Relaxed surfaces of Y2Mn3Ni (R-3m)

Miller indices refer to the conventional cell with roughly a = 5.4 Å, c = 12.9 Å. A slab's termination, or an adsorbate's site, needn't be the most stable one. Unless it was free, the lattice is the bulk crystal's, which may come from another functional.

A (01-12) slab (12 Mn, 4 Ni and 8 Y atoms), relaxed in r2SCAN:
24
Lattice="5.3371 0 0 0 5.3846 0 0 0 30.67" pbc="T T F"
Mn 1.27 3.681 7.904
Y 4.377 1.235 8.483
Mn 1.863 5.369 9.649
Ni 2.046 2.546 9.829
Y 4.586 3.898 10.452
Mn 0.628 1.197 11.449
Mn 3.395 1.216 11.498
Y 1.906 3.928 12.442
Mn 4.563 2.57 13.406
Ni 4.661 5.253 13.408
Y 1.919 1.19 14.375
Mn 3.365 3.881 15.3
Mn 0.696 3.907 15.385
Y 4.588 1.213 16.309
Ni 1.992 2.535 17.276
Mn 1.895 5.219 17.278
Y 4.576 3.86 18.242
Mn 0.727 1.187 19.185
Mn 3.298 1.206 19.235
Y 1.919 3.888 20.229
Ni 4.719 5.239 20.854
Mn 4.531 2.418 21.035
Y 1.705 1.167 22.197
Mn 3.922 4.109 22.774

A (0001) slab (18 Mn, 6 Ni and 12 Y atoms), relaxed in r2SCAN:
36
Lattice="5.3371 0 0 0 9.3932 0 0 0 28.6055" pbc="T T F"
Ni 0.011 0.102 8.141
Y 2.624 8.291 8.081
Y 5.183 2.877 8.158
Mn 1.45 5.487 9.693
Mn 4.128 5.607 9.774
Mn 2.556 3.144 9.936
Mn 5.308 7.867 9.909
Mn 3.998 0.848 10.012
Mn 1.403 0.918 9.957
Y 5.255 3.28 11.485
Y 2.626 7.865 11.487
Ni 2.719 1.68 12.134
Ni 0.055 6.353 12.074
Y 5.315 0.125 12.64
Y 2.603 4.794 12.611
Mn 2.612 0.114 14.296
Mn 1.389 2.426 14.313
Mn 4.057 2.504 14.292
Mn 5.281 4.816 14.309
Mn 4.089 7.113 14.287
Mn 1.42 7.21 14.318
Y 5.271 0.136 15.994
Y 2.646 4.805 15.965
Ni 0.05 3.25 16.472
Ni 2.724 7.97 16.531
Y 2.586 1.65 17.12
Y 5.295 6.458 17.119
Mn 4.072 4.012 18.648
Mn 1.33 4.083 18.593
Mn 5.224 1.786 18.67
Mn 2.64 6.456 18.696
Mn 1.46 8.716 18.831
Mn 4.118 8.836 18.912
Y 2.514 2.052 20.447
Ni 2.679 4.828 20.465
Y 5.293 6.032 20.524

A (02-21) slab (30 Mn, 10 Ni and 20 Y atoms, net moment 0.6 μB), relaxed in r2SCAN with the first 18 atoms held:
60
Lattice="9.4597 0 0 -3.2635 10.2989 0 0 0 26.7114" pbc="T T F"
Y 3.135 1.007 11.299
Y 1.504 6.157 11.299
Ni 7.828 2.371 12.215
Ni 6.196 7.52 12.215
Y 3.061 3.814 12.999
Y 1.429 8.963 12.999
Mn -0.083 4.301 13.278
Mn -1.715 9.45 13.278
Mn 0.77 1.622 13.377
Mn 5.426 1.687 13.416
Mn -0.862 6.772 13.377
Mn 3.794 6.837 13.416
Y 6.233 4.774 13.581
Y 4.602 9.923 13.581
Ni 3.098 0.988 14.497
Ni 1.466 6.137 14.497
Y 7.791 2.431 15.282
Y 6.159 7.58 15.282
Ni 6.206 10.266 8.243
Y 4.664 1.074 8.4
Y 3.013 6.468 8.387
Mn 1.647 1.923 8.809
Y 7.915 2.313 8.84
Mn 0.078 7.161 8.839
Y 6.271 7.457 8.808
Mn 5.228 4.316 8.887
Mn 3.843 9.55 8.882
Mn 0.84 4.39 8.972
Mn -0.931 9.529 8.972
Ni 3.058 3.759 10.028
Ni 1.506 8.912 9.999
Y 7.752 5.156 10.73
Y 6.124 10.283 10.8
Mn 6.271 0.55 10.983
Mn 5.508 2.954 11.019
Mn 4.653 5.721 10.972
Mn 3.843 8.115 11.021
Mn 0.639 3.022 11.144
Mn -0.97 8.159 11.143
Mn 4.669 2.89 15.613
Mn 3.02 7.999 15.627
Mn 5.474 0.293 15.673
Mn 0.828 0.354 15.666
Mn 3.871 5.43 15.678
Mn -0.825 5.512 15.664
Y 1.549 3.447 15.819
Y -0.096 8.539 15.842
Ni 6.215 4.746 16.799
Ni 4.618 9.906 16.753
Y 3.067 1.06 17.729
Mn -1.849 6.601 17.735
Mn -0.165 1.5 17.77
Mn -0.878 4.044 17.805
Y 1.433 6.199 17.81
Mn -2.642 9.151 17.768
Mn 3.814 4.109 17.919
Mn 2.476 9.36 17.899
Y 6.265 2.196 18.199
Y 4.628 7.086 18.167
Ni 1.461 3.393 18.408

A (11-20) slab (36 Mn, 12 Ni and 24 Y atoms, net moment 4 μB), relaxed in r2SCAN with the first 28 atoms held:
72
Lattice="9.3932 0 0 3.2866 8.8704 0 0 0 31.3114" pbc="T T F"
Mn 5.567 2.239 12.987
Mn 10.166 2.196 12.987
Mn 7.113 6.632 12.987
Mn 2.514 6.674 12.987
Y 3.145 0.535 14.197
Mn 7.867 2.218 14.184
Y 3.195 3.9 14.197
Y 9.485 4.97 14.197
Mn 4.813 6.653 14.184
Y 9.535 8.335 14.197
Ni 0 0 14.274
Ni 6.34 4.435 14.274
Mn 0.87 2.239 15.656
Mn 5.47 2.196 15.656
Mn 11.81 6.632 15.656
Mn 7.21 6.674 15.656
Ni 4.697 0 16.943
Y 7.842 0.535 16.866
Mn 3.17 2.218 16.852
Y 7.892 3.9 16.866
Ni 1.643 4.435 16.943
Y 4.788 4.97 16.866
Mn 9.51 6.653 16.852
Y 4.838 8.335 16.866
Mn 5.567 2.239 18.324
Mn 10.166 2.196 18.324
Mn 7.113 6.632 18.324
Mn 2.514 6.674 18.324
Mn 10.064 1.826 7.799
Mn 5.669 2.609 7.799
Y 8.793 4.967 8.478
Y 10.226 8.339 8.478
Y 3.378 0.439 8.855
Y 2.962 3.996 8.855
Mn 4.813 6.653 8.912
Mn 7.867 2.218 8.983
Ni 6.26 4.475 9.293
Ni 3.367 8.831 9.293
Mn 5.467 2.171 10.321
Mn 0.873 2.264 10.321
Mn 11.817 6.589 10.342
Mn 7.203 6.717 10.342
Mn 9.51 6.653 11.413
Y 7.743 0.525 11.537
Mn 3.17 2.218 11.496
Y 7.99 3.91 11.537
Y 4.789 4.926 11.537
Y 4.838 8.38 11.537
Ni 4.652 0.016 11.627
Ni 1.688 4.419 11.627
Y 9.434 4.929 19.503
Y 9.585 8.377 19.503
Y 3.129 0.509 19.559
Y 3.211 3.926 19.559
Mn 4.813 6.653 19.573
Mn 7.867 2.218 19.656
Ni 6.319 4.439 19.664
Ni 3.308 8.866 19.664
Mn 0.84 2.129 20.95
Mn 5.5 2.307 20.95
Mn 7.181 6.546 20.923
Mn 11.838 6.76 20.923
Ni 4.621 0.007 21.855
Ni 1.719 4.428 21.855
Mn 9.51 6.653 21.925
Mn 3.17 2.218 22.218
Y 4.96 4.958 22.273
Y 4.666 8.348 22.273
Y 7.295 0.53 22.519
Y 8.438 3.905 22.519
Mn 11.624 6.181 23.447
Mn 7.395 7.125 23.447

A (21-31) slab (42 Mn, 14 Ni and 28 Y atoms, net moment 0.8 μB), relaxed in r2SCAN with the first 30 atoms held:
84
Lattice="10.8614 0 0 -2.547 11.681 0 0 0 27.5677" pbc="T T F"
Mn 1.207 0.353 11.944
Mn 6.638 0.353 11.944
Mn 2.749 6.085 11.947
Mn 8.179 6.085 11.947
Ni -0.022 6.121 11.974
Ni 5.409 6.121 11.974
Y -1.403 8.937 12.599
Y 4.027 8.937 12.599
Mn 3.996 3.928 12.908
Mn 9.427 3.928 12.908
Y 1.36 10.804 13.051
Y 6.79 10.804 13.051
Mn -0.059 1.78 13.7
Ni 2.601 1.816 13.726
Mn 5.371 1.78 13.7
Ni 8.031 1.816 13.726
Mn 1.283 7.729 13.696
Mn 6.713 7.729 13.696
Y 1.219 4.632 14.351
Y 6.65 4.632 14.351
Mn -1.359 11.303 14.66
Mn 4.071 11.303 14.66
Y 3.982 6.499 14.803
Y 9.413 6.499 14.803
Mn 3.905 3.424 15.449
Mn 9.336 3.424 15.449
Mn 0.016 9.155 15.452
Ni 2.676 9.191 15.479
Mn 5.447 9.155 15.452
Ni 8.107 9.191 15.479
Mn 3.928 4.718 7.708
Y 3.732 0.596 7.784
Y 9.432 0.259 7.925
Mn 0.011 2.925 8.526
Mn 5.568 2.898 8.506
Mn 6.798 8.957 8.557
Mn 1.519 9.17 8.591
Ni 2.655 2.914 8.837
Y 6.867 5.716 8.826
Ni 8.206 2.823 8.88
Y 1.237 5.81 9.062
Mn 6.667 0.767 9.376
Mn 1.235 0.838 9.459
Y 4.102 7.714 9.5
Y -1.378 7.97 9.465
Mn 4.052 4.669 10.219
Mn 9.478 4.678 10.215
Mn 5.477 10.377 10.203
Mn 0.085 10.466 10.19
Ni 8.132 10.462 10.214
Ni 2.766 10.455 10.331
Y 3.963 1.526 10.896
Y 9.325 1.536 10.908
Mn 6.786 8.145 11.106
Mn 1.367 8.194 11.111
Y 1.287 3.445 11.328
Y 6.694 3.492 11.301
Y 3.841 0.31 16.08
Y 9.26 0.281 16.073
Mn 1.296 7.074 16.391
Mn 6.747 7.108 16.393
Y 1.181 2.189 16.498
Y 6.623 2.198 16.511
Ni -0.048 4.806 17.173
Mn 2.669 4.814 17.214
Ni 5.381 4.83 17.219
Mn 8.092 4.885 17.202
Mn -1.516 10.719 17.159
Mn 3.946 10.722 17.186
Y 3.914 7.573 17.889
Y -1.552 7.704 17.957
Mn 3.971 2.75 18.108
Mn 9.397 2.87 18.124
Y 1.192 9.635 18.357
Ni 7.89 0.872 18.513
Ni 2.423 0.733 18.619
Y 6.495 9.766 18.573
Mn 1.041 6.367 18.756
Mn 6.514 6.467 18.765
Mn 5.294 0.654 18.907
Mn 10.575 0.755 18.858
Y 1.307 3.271 19.541
Y 6.67 3.457 19.483
Mn -1.355 10.615 19.854
